Relaxed crystal structures

YRhC (P42/mmc), relaxed in r2SCAN:
{"group": "P4_2/mmc", "cell": {"a": 3.818, "c": 6.781}, "sites": [["Y", "2e", 0, 0, 0.25], ["Rh", "2b", 0.5, 0.5, 0], ["C", "2c", 0, 0.5, 0]]}

LaRhC (P42/mmc), relaxed in r2SCAN:
{"group": "P4_2/mmc", "cell": {"a": 3.864, "c": 7.618}, "sites": [["La", "2e", 0, 0, 0.25], ["Rh", "2b", 0.5, 0.5, 0], ["C", "2c", 0, 0.5, 0]]}

Cr2C (Pbcn), relaxed in r2SCAN:
{"group": "Pbcn", "cell": {"a": 4.524, "b": 5.611, "c": 4.99}, "sites": [["Cr", "8d", 0.2381, 0.103, 0.0741], ["C", "4c", 0, 0.3558, 0.25]]}

Cr3Re2C4 (R3m), relaxed in r2SCAN:
{"group": "R3m", "cell": {"a": 2.756, "c": 38.54}, "sites": [["Cr", "3a", 0, 0, 0], ["Cr", "3a", 0, 0, 0.067], ["Cr", "3a", 0, 0, 0.933], ["Re", "3a", 0, 0, 0.1371], ["Re", "3a", 0, 0, 0.8628], ["C", "3a", 0, 0, 0.7007], ["C", "3a", 0, 0, 0.6332], ["C", "3a", 0, 0, 0.7685], ["C", "3a", 0, 0, 0.5659]]}

Cr3Re2C4 (R3m), relaxed in PBEsol:
{"group": "R3m", "cell": {"a": 2.74, "c": 38.423}, "sites": [["Cr", "3a", 0, 0, 0], ["Cr", "3a", 0, 0, 0.067], ["Cr", "3a", 0, 0, 0.933], ["Re", "3a", 0, 0, 0.1371], ["Re", "3a", 0, 0, 0.8628], ["C", "3a", 0, 0, 0.7006], ["C", "3a", 0, 0, 0.6332], ["C", "3a", 0, 0, 0.7682], ["C", "3a", 0, 0, 0.5661]]}

Cr3Tc2C4 (R3m), relaxed in r2SCAN:
{"group": "R3m", "cell": {"a": 2.744, "c": 38.437}, "sites": [["Cr", "3a", 0, 0, 0], ["Cr", "3a", 0, 0, 0.0672], ["Cr", "3a", 0, 0, 0.9327], ["Tc", "3a", 0, 0, 0.1372], ["Tc", "3a", 0, 0, 0.8628], ["C", "3a", 0, 0, 0.7008], ["C", "3a", 0, 0, 0.633], ["C", "3a", 0, 0, 0.769], ["C", "3a", 0, 0, 0.5655]]}

Cr3CN2 (P-62m), relaxed in r2SCAN:
{"group": "P-62m", "cell": {"a": 4.642, "c": 2.577}, "sites": [["Cr", "3g", 0.3355, 0, 0.5], ["C", "1a", 0, 0, 0], ["N", "2c", "1/3", "2/3", 0]]}

Cr3CN2 (P-6m2), relaxed in r2SCAN:
{"group": "P-6m2", "cell": {"a": 2.676, "c": 7.762}, "sites": [["Cr", "1a", 0, 0, 0], ["Cr", "2g", 0, 0, 0.3325], ["N", "2h", "1/3", "2/3", 0.1654], ["C", "1d", "1/3", "2/3", 0.5]]}

Cr3CN2 (P4/mmm), relaxed in r2SCAN:
{"group": "P4/mmm", "cell": {"a": 3.944, "c": 3.761}, "sites": [["Cr", "1c", 0.5, 0.5, 0], ["Cr", "2e", 0, 0.5, 0.5], ["C", "1b", 0, 0, 0.5], ["N", "2f", 0, 0.5, 0]]}

Cr4RuC4 (R3m), relaxed in r2SCAN:
{"group": "R3m", "cell": {"a": 2.705, "c": 38.007}, "sites": [["Cr", "3a", 0, 0, 0], ["Cr", "3a", 0, 0, 0.0683], ["Cr", "3a", 0, 0, 0.9315], ["Cr", "3a", 0, 0, 0.1359], ["Ru", "3a", 0, 0, 0.8606], ["C", "3a", 0, 0, 0.701], ["C", "3a", 0, 0, 0.6321], ["C", "3a", 0, 0, 0.7702], ["C", "3a", 0, 0, 0.563]]}

Cr3Tc2C4 (P63/mmc), relaxed in r2SCAN:
{"group": "P6_3/mmc", "cell": {"a": 2.749, "c": 25.444}, "sites": [["Cr", "2c", "1/3", "2/3", 0.25], ["Cr", "4f", "1/3", "2/3", 0.1486], ["Tc", "4f", "1/3", "2/3", 0.0432], ["C", "4f", "1/3", "2/3", 0.6989], ["C", "4f", "1/3", "2/3", 0.5968]]}

Cr3Tc2C4 (R3m), relaxed in r2SCAN:
{"group": "R3m", "cell": {"a": 2.771, "c": 37.558}, "sites": [["Cr", "3a", 0, 0, 0.2656], ["Cr", "3a", 0, 0, 0.3342], ["Cr", "3a", 0, 0, 0.7314], ["Tc", "3a", 0, 0, 0.1943], ["Tc", "3a", 0, 0, 0.8027], ["C", "3a", 0, 0, 0.8968], ["C", "3a", 0, 0, 0.9654], ["C", "3a", 0, 0, 0.0328], ["C", "3a", 0, 0, 0.1004]]}
